Relaxed surfaces of Zn3HgSe3S (Cm)

Miller indices refer to the conventional cell with roughly a = 8.1 Å, b = 8.1 Å, c = 7.0 Å, beta = 125.3°. A slab's termination, or an adsorbate's site, needn't be the most stable one. Unless it was free, the lattice is the bulk crystal's, which may come from another functional.

A (20-1) slab (3 Hg, 3 S, 9 Se and 9 Zn atoms), relaxed in r2SCAN+rVV10 with the first 8 atoms held:
24
Lattice="6.9565 0 0 -2.2936 6.5675 0 0 0 24.415" pbc="T T F"
Se 3.41 2.518 11.107
Zn 1.14 1.575 11.243
Zn 3.552 4.972 11.243
S -1.217 5.803 11.359
Se 0.13 2.542 13.25
Zn -0.045 4.971 13.187
Se 2.306 5.607 13.25
Hg 4.606 1.669 13.308
Se -1.18 5.777 6.853
S 3.49 2.461 7.193
Zn 1.502 1.443 7.652
Zn 3.795 4.674 7.652
Zn 4.577 1.69 9.082
Hg -0.12 5.024 9.142
Se -0.035 2.364 9.243
Se 2.419 5.821 9.243
Se -1.267 5.839 15.094
Zn 1.157 1.715 15.361
S 3.369 2.547 15.403
Zn 3.425 4.91 15.361
Zn 4.875 1.478 16.713
Hg 0.305 4.722 16.828
Se 0.034 2.255 17.444
Se 2.545 5.792 17.444

A (010) slab (3 Hg, 3 S, 9 Se and 9 Zn atoms), relaxed in r2SCAN+rVV10:
24
Lattice="6.9478 0 0 -2.2856 6.5911 0 0 0 26.0831" pbc="T T F"
Se 2.354 6.238 6.706
Zn 4.241 6.003 7.835
Zn 3.546 0.158 8.744
Se 3.126 2.587 8.825
S -0.954 5.768 9.131
Hg 5.463 3.143 9.482
Se 2.436 5.838 10.812
Zn 2.475 3.379 11.02
Zn -2.16 6.505 11.01
Se 0.212 2.375 11.194
Hg 3.651 0.138 13.042
S 3.526 2.721 13.042
Zn 5.794 3.242 13.042
Se -1.116 5.68 13.042
Se 0.212 2.375 14.889
Zn 2.475 3.379 15.063
Zn -2.16 6.505 15.074
Se 2.436 5.838 15.271
Hg 5.463 3.143 16.601
S -0.954 5.768 16.952
Zn 3.546 0.158 17.339
Se 3.126 2.587 17.258
Zn 4.241 6.003 18.248
Se 2.354 6.238 19.377

A (20-1) slab (3 Hg, 3 S, 9 Se and 9 Zn atoms), relaxed in r2SCAN+rVV10 with the first 8 atoms held:
24
Lattice="6.9565 0 0 -2.2936 6.5675 0 0 0 24.4225" pbc="T T F"
Zn 4.566 1.697 11.107
Se -0.039 2.333 11.17
Hg -0.033 4.963 11.228
Se 2.447 5.835 11.17
Se 3.381 2.538 13.063
Zn 1.112 1.595 13.199
Zn 3.524 4.992 13.199
S -1.246 5.824 13.316
Se 0.218 2.474 6.974
Se 2.399 5.546 6.974
Hg 4.92 1.446 7.647
Zn 0.289 4.734 7.642
Se -1.262 5.835 9.044
Zn 1.172 1.741 9.087
Zn 3.405 4.887 9.087
S 3.37 2.547 9.297
Se 0.044 2.571 15.171
Zn -0.121 5.025 15.229
Se 2.25 5.678 15.171
Hg 4.492 1.75 15.39
Zn 1.465 1.508 16.783
Zn 3.722 4.687 16.783
Se -1.146 5.752 17.315
S 3.352 2.559 17.495

A (221) slab (6 Hg, 6 S, 18 Se and 18 Zn atoms), relaxed in r2SCAN+rVV10 with the first 16 atoms held:
48
Lattice="5.702 0 0 0.0081 16.0612 0 0 0 24.4524" pbc="T T F"
Se 5.621 4.985 11.097
Zn 4.334 2.921 11.226
Zn 4.234 7 11.166
Se 0.104 8.894 11.214
Se 0.112 13.15 11.232
Zn 4.336 15.1 11.235
S 5.623 0.989 11.341
Hg 4.252 11.034 11.264
Se 2.767 15.034 13.111
Zn 1.373 0.988 13.18
Se 2.944 2.881 13.228
Se 2.953 7.137 13.245
Zn 1.475 9.088 13.249
Zn 1.48 12.969 13.24
Hg 1.39 5.022 13.278
S 2.769 11.038 13.355
Se 5.613 0.911 6.821
Se 0.253 4.854 7.032
Se 0.168 9.132 7.032
S 0.095 13.04 7.229
Zn 4.68 2.94 7.658
Hg 4.624 6.964 7.688
Zn 4.735 11.106 7.729
Zn 4.682 14.953 7.653
Hg 1.24 0.973 9.084
Zn 1.453 5.051 9.148
Zn 1.41 8.937 9.114
Se 2.764 10.989 9.081
Zn 1.403 13.022 9.129
Se 2.905 3.06 9.25
Se 2.919 14.949 9.244
S 2.737 7.011 9.344
Se 5.58 9.016 15.123
Se 0.044 1.117 15.219
Se 0.034 12.961 15.2
Zn 4.251 3.062 15.334
S 5.571 5.005 15.341
Zn 4.262 6.953 15.348
Zn 4.187 11.039 15.265
Hg 4.131 15.088 15.416
Zn 1.704 4.937 16.686
Zn 1.823 0.98 16.795
Hg 1.846 9.1 16.839
Zn 1.805 13.136 16.791
Se 2.923 3 17.362
Se 2.957 6.837 17.392
Se 3.108 11.254 17.437
S 2.698 15.088 17.501

A (22-3) slab (6 Hg, 6 S, 18 Se and 18 Zn atoms), relaxed in r2SCAN+rVV10 with the first 16 atoms held:
48
Lattice="5.702 0 0 0.0612 16.1102 0 0 0 24.4187" pbc="T T F"
Zn 4.334 0.979 11.135
Se 3.005 15.087 11.085
Zn 4.248 5.066 11.199
S 2.796 6.904 11.21
Hg 4.278 8.995 11.218
Se 2.807 11.176 11.192
Se 2.966 2.986 11.326
Zn 4.376 13.051 11.268
Se 0.117 5.008 13.093
Zn 1.506 7.01 13.143
Se 5.621 1.096 13.2
Zn 1.421 11.097 13.207
S 5.671 12.935 13.218
Hg 1.451 15.026 13.226
Zn 1.488 2.972 13.276
Se 0.139 9.017 13.333
Se 3.016 3.001 6.845
Se 2.693 15.289 7.006
Se 2.765 7.032 7.098
S 2.788 10.903 7.148
Zn 3.943 5.049 7.624
Hg 3.853 13.087 7.629
Zn 3.996 1.003 7.719
Zn 3.916 9.025 7.709
Hg 1.572 2.966 9.041
Se 0.158 9.038 9.096
Zn 1.538 11.064 9.072
Zn 1.479 15.148 9.117
S 5.682 0.903 9.238
Se 5.688 5.107 9.234
Zn 1.545 7.007 9.201
Se 0.167 13.079 9.305
Se 3.019 11.044 15.095
S 2.83 2.91 15.181
Se 2.85 7.063 15.182
Zn 4.441 13.04 15.24
Zn 4.264 1.055 15.273
Zn 4.357 8.993 15.32
Se 3.043 15.068 15.328
Hg 4.462 4.942 15.405
Zn 1.164 2.966 16.714
Zn 1.045 7.006 16.75
Zn 1.098 15.121 16.709
Hg 1.043 10.944 16.804
Se 5.621 1.031 17.295
S 5.54 8.837 17.296
Se 5.6 13.178 17.375
Se 0.184 4.95 17.605
